Relaxed surfaces of AgCa3Pd12 (Im-3m)

Miller indices refer to the conventional cell with roughly a = 8.1 Å. A slab's termination, or an adsorbate's site, needn't be the most stable one. Unless it was free, the lattice is the bulk crystal's, which may come from another functional.

A (111) slab (5 Ag, 15 Ca and 60 Pd atoms), relaxed in r2SCAN:
80
Lattice="11.467 0 0 5.7335 9.9307 0 0 0 24.457" pbc="T T F"
Ca 11.467 3.305 7.25
Ca 8.596 8.278 7.25
Ca 14.338 8.278 7.25
Pd 4.349 0.854 7.636
Pd 7.118 0.854 7.636
Pd 2.914 3.339 7.636
Ag 5.734 3.31 7.57
Pd 8.553 3.339 7.636
Pd 4.298 5.738 7.636
Pd 7.169 5.738 7.636
Pd 1.423 0.822 7.652
Pd 10.044 0.822 7.652
Pd 10.035 5.794 7.655
Pd 12.899 5.794 7.655
Pd 5.734 8.287 7.652
Pd 11.467 8.274 7.655
Ca 2.879 1.662 9.935
Pd 5.734 1.694 9.925
Ca 8.588 1.662 9.935
Pd 11.467 1.664 9.927
Pd 4.334 4.118 9.925
Pd 7.133 4.118 9.925
Pd 10.084 4.142 9.853
Pd 12.851 4.142 9.853
Ca 5.734 6.606 9.935
Ag 11.467 6.62 9.879
Pd 8.629 6.662 9.853
Pd 14.305 6.662 9.853
Pd 7.174 9.099 9.927
Pd 10.012 9.058 9.853
Pd 12.922 9.058 9.853
Pd 15.76 9.099 9.927
Ag 0 0 12.229
Pd 2.823 0 12.229
Ca 5.734 0 12.229
Pd 8.644 0 12.229
Pd 1.411 2.445 12.229
Pd 10.056 2.445 12.229
Ca 2.867 4.965 12.229
Ca 8.6 4.965 12.229
Pd 11.467 4.985 12.154
Pd 10.051 7.438 12.154
Pd 12.883 7.438 12.154
Pd 4.322 7.486 12.229
Pd 7.145 7.486 12.229
Pd 4.318 2.493 12.303
Pd 7.149 2.493 12.303
Pd 5.734 4.945 12.303
Pd 1.441 0.832 14.53
Pd 10.026 0.832 14.53
Ca 11.467 3.325 14.522
Pd 10.068 5.813 14.532
Pd 12.866 5.813 14.532
Pd 11.467 8.236 14.532
Pd 5.734 8.267 14.53
Ca 8.613 8.268 14.522
Ca 14.321 8.268 14.522
Pd 4.279 0.873 14.604
Pd 7.188 0.873 14.604
Pd 2.895 3.269 14.604
Ag 5.734 3.31 14.578
Pd 8.572 3.269 14.604
Pd 4.35 5.789 14.604
Pd 7.117 5.789 14.604
Pd 11.467 1.644 16.805
Pd 5.734 1.657 16.802
Pd 4.302 4.137 16.802
Pd 7.165 4.137 16.802
Pd 10.032 4.193 16.821
Pd 12.902 4.193 16.821
Pd 8.647 6.591 16.821
Pd 14.287 6.591 16.821
Pd 7.157 9.109 16.805
Pd 10.082 9.077 16.821
Pd 12.852 9.077 16.821
Pd 15.777 9.109 16.805
Ag 11.467 6.62 16.887
Ca 2.862 1.653 17.207
Ca 8.605 1.653 17.207
Ca 5.734 6.626 17.207

A (211) slab (4 Ag, 12 Ca and 48 Pd atoms), relaxed in r2SCAN with the first 24 atoms held:
64
Lattice="7.0221 0 0 0 11.467 0 0 0 27.4465" pbc="T T F"
Pd 2.378 0 11.635
Ca 2.341 2.867 11.661
Pd 2.304 5.734 11.687
Ca 2.341 8.6 11.661
Pd 4.681 1.411 12.449
Pd 4.681 10.056 12.449
Pd 4.719 4.323 12.502
Pd 4.719 7.144 12.502
Ca 0 0 13.316
Pd 0 2.912 13.316
Ag 0 5.734 13.316
Pd 0 8.555 13.316
Pd 2.304 4.323 14.13
Pd 2.304 7.144 14.13
Pd 2.341 1.411 14.183
Pd 2.341 10.056 14.183
Pd 4.719 5.734 14.945
Pd 4.644 0 14.997
Ca 4.681 2.867 14.971
Ca 4.681 8.6 14.971
Pd 0.037 1.411 15.812
Pd 0 4.323 15.759
Pd 0 7.144 15.759
Pd 0.037 10.056 15.812
Pd 4.64 1.393 7.73
Pd 4.596 4.285 7.705
Pd 4.596 7.182 7.705
Pd 4.64 10.074 7.73
Ca 0.096 2.86 8.058
Ca 0.096 8.607 8.058
Pd 6.962 0 8.504
Pd 6.958 5.734 8.462
Pd 2.345 1.384 9.17
Pd 2.284 4.329 9.15
Pd 2.284 7.138 9.15
Pd 2.345 10.083 9.17
Pd 4.737 2.821 10.029
Pd 4.737 8.646 10.029
Ag 4.675 0 10.08
Ca 4.652 5.734 10.081
Pd 7.011 1.454 10.806
Pd 0.009 4.293 10.847
Pd 0.009 7.174 10.847
Pd 7.011 10.013 10.806
Ca 2.364 5.734 16.55
Ag 2.365 0 16.58
Pd 2.276 2.826 16.622
Pd 2.276 8.641 16.622
Pd 4.724 4.321 17.416
Pd 4.724 7.146 17.416
Pd 4.693 1.39 17.46
Pd 4.693 10.077 17.46
Pd 0.041 0 18.187
Pd 7 5.734 18.226
Ca 6.957 2.889 18.587
Ca 6.957 8.578 18.587
Pd 2.312 1.361 18.965
Pd 2.299 4.372 18.969
Pd 2.299 7.095 18.969
Pd 2.312 10.106 18.965
Pd 4.354 2.904 19.725
Pd 4.354 8.563 19.725
Ag 4.641 5.734 19.796
Ca 4.728 0 20.014

A (100) slab (3 Ag, 9 Ca and 36 Pd atoms), relaxed in r2SCAN with the first 16 atoms held:
48
Lattice="8.1084 0 0 0 8.1084 0 0 0 25.1876" pbc="T T F"
Pd 1.995 0 11.628
Pd 6.113 0 11.628
Pd 0 1.995 11.628
Pd 4.054 2.059 11.564
Pd 2.059 4.054 11.564
Pd 6.049 4.054 11.564
Pd 4.054 6.049 11.564
Pd 0 6.113 11.628
Ag 0 0 13.623
Ca 4.054 0 13.623
Pd 1.995 1.995 13.623
Pd 6.113 1.995 13.623
Ca 0 4.054 13.623
Ca 4.054 4.054 13.623
Pd 1.995 6.113 13.623
Pd 6.113 6.113 13.623
Pd 2.035 0 7.581
Pd 6.073 0 7.581
Pd 0 2.035 7.581
Pd 4.054 2.062 7.619
Pd 2.062 4.054 7.619
Pd 6.047 4.054 7.619
Pd 4.054 6.047 7.619
Pd 0 6.073 7.581
Ca 0 0 9.549
Ca 4.054 0 9.571
Pd 2.059 2.059 9.601
Pd 6.049 2.059 9.601
Ca 0 4.054 9.571
Ag 4.054 4.054 9.561
Pd 2.059 6.049 9.601
Pd 6.049 6.049 9.601
Pd 4.054 2.037 15.641
Pd 2.037 4.054 15.641
Pd 6.071 4.054 15.641
Pd 4.054 6.071 15.641
Pd 1.966 0 15.67
Pd 6.142 0 15.67
Pd 0 1.966 15.67
Pd 0 6.142 15.67
Pd 2.071 2.071 17.477
Pd 6.037 2.071 17.477
Pd 2.071 6.037 17.477
Pd 6.037 6.037 17.477
Ag 4.054 4.054 17.683
Ca 4.054 0 17.846
Ca 0 4.054 17.846
Ca 0 0 17.921

A (321) slab (5 Ag, 15 Ca and 60 Pd atoms), relaxed in r2SCAN with the first 28 atoms held:
80
Lattice="7.0221 0 0 -2.3407 17.5161 0 0 0 25.8553" pbc="T T F"
Ca 4.681 4.379 11.294
Pd 2.378 8.778 11.311
Ca 0 13.137 11.294
Pd 4.644 17.496 11.277
Pd 4.681 7.239 11.844
Pd 2.378 11.548 11.844
Pd 0.037 15.957 11.81
Pd 0 2.83 11.878
Pd 2.341 14.418 12.343
Ca 2.341 1.251 12.377
Pd 0 5.6 12.412
Ag 4.681 10.009 12.377
Pd 2.304 4.061 12.945
Pd -0.037 8.47 12.91
Pd 4.681 12.78 12.91
Pd 2.341 17.188 12.876
Pd -0.037 11.241 13.444
Pd 4.719 2.522 13.478
Ca 2.341 6.881 13.461
Ca 4.681 15.639 13.461
Pd 0 0.983 14.011
Pd 4.719 5.293 14.011
Pd 2.378 9.701 13.977
Pd 0 14.09 14.046
Ag 0 3.753 14.544
Pd 4.681 8.162 14.51
Ca 2.341 12.512 14.544
Pd 0 16.861 14.579
Pd 2.69 2.187 7.729
Pd 2.33 15.289 7.767
Pd 0.764 13.026 7.861
Ca 4.833 13.646 7.964
Pd 4.669 0.483 8.215
Ag 2.418 4.96 8.179
Pd -0.744 10.975 8.452
Pd 4.755 3.47 8.704
Pd 4.62 16.506 8.72
Ca 0.063 1.903 8.769
Pd 2.687 7.714 8.806
Ca 2.246 10.661 8.954
Pd 4.766 6.165 9.218
Pd -0.009 15.2 9.152
Pd 2.305 0.289 9.646
Pd 0.045 4.662 9.701
Pd 4.722 9.144 9.745
Pd 2.491 13.499 9.774
Ca 0.068 7.574 9.895
Pd 2.296 3.115 10.239
Pd 4.607 11.84 10.292
Ag 2.333 16.265 10.304
Pd 4.752 1.529 10.739
Pd 2.291 5.898 10.783
Pd 4.693 14.694 10.753
Pd 0.003 10.266 10.879
Pd -0.033 6.517 15.046
Pd 2.346 2.28 15.113
Pd 4.695 10.96 15.064
Pd 2.254 15.34 15.074
Ca 0.055 9.365 15.532
Pd 4.687 13.718 15.614
Ca 4.653 0.696 15.742
Pd 2.34 5.032 15.67
Pd 4.742 3.54 16.138
Pd 4.625 16.631 16.133
Pd 2.446 7.891 16.215
Pd -0.047 12.207 16.18
Pd 0.053 1.96 16.639
Pd 2.467 10.617 16.745
Ag -0.174 14.941 16.799
Ca 4.654 6.298 16.935
Pd 2.174 0.234 17.122
Pd 0.062 4.703 17.127
Pd 4.797 9.152 17.163
Pd 2.18 13.392 17.197
Pd 0.181 7.455 17.618
Pd 2.074 16.157 17.624
Ca 2.393 3.073 17.819
Ca 4.748 11.97 17.992
Pd 4.317 14.809 18.027
Pd 0.158 10.24 18.099
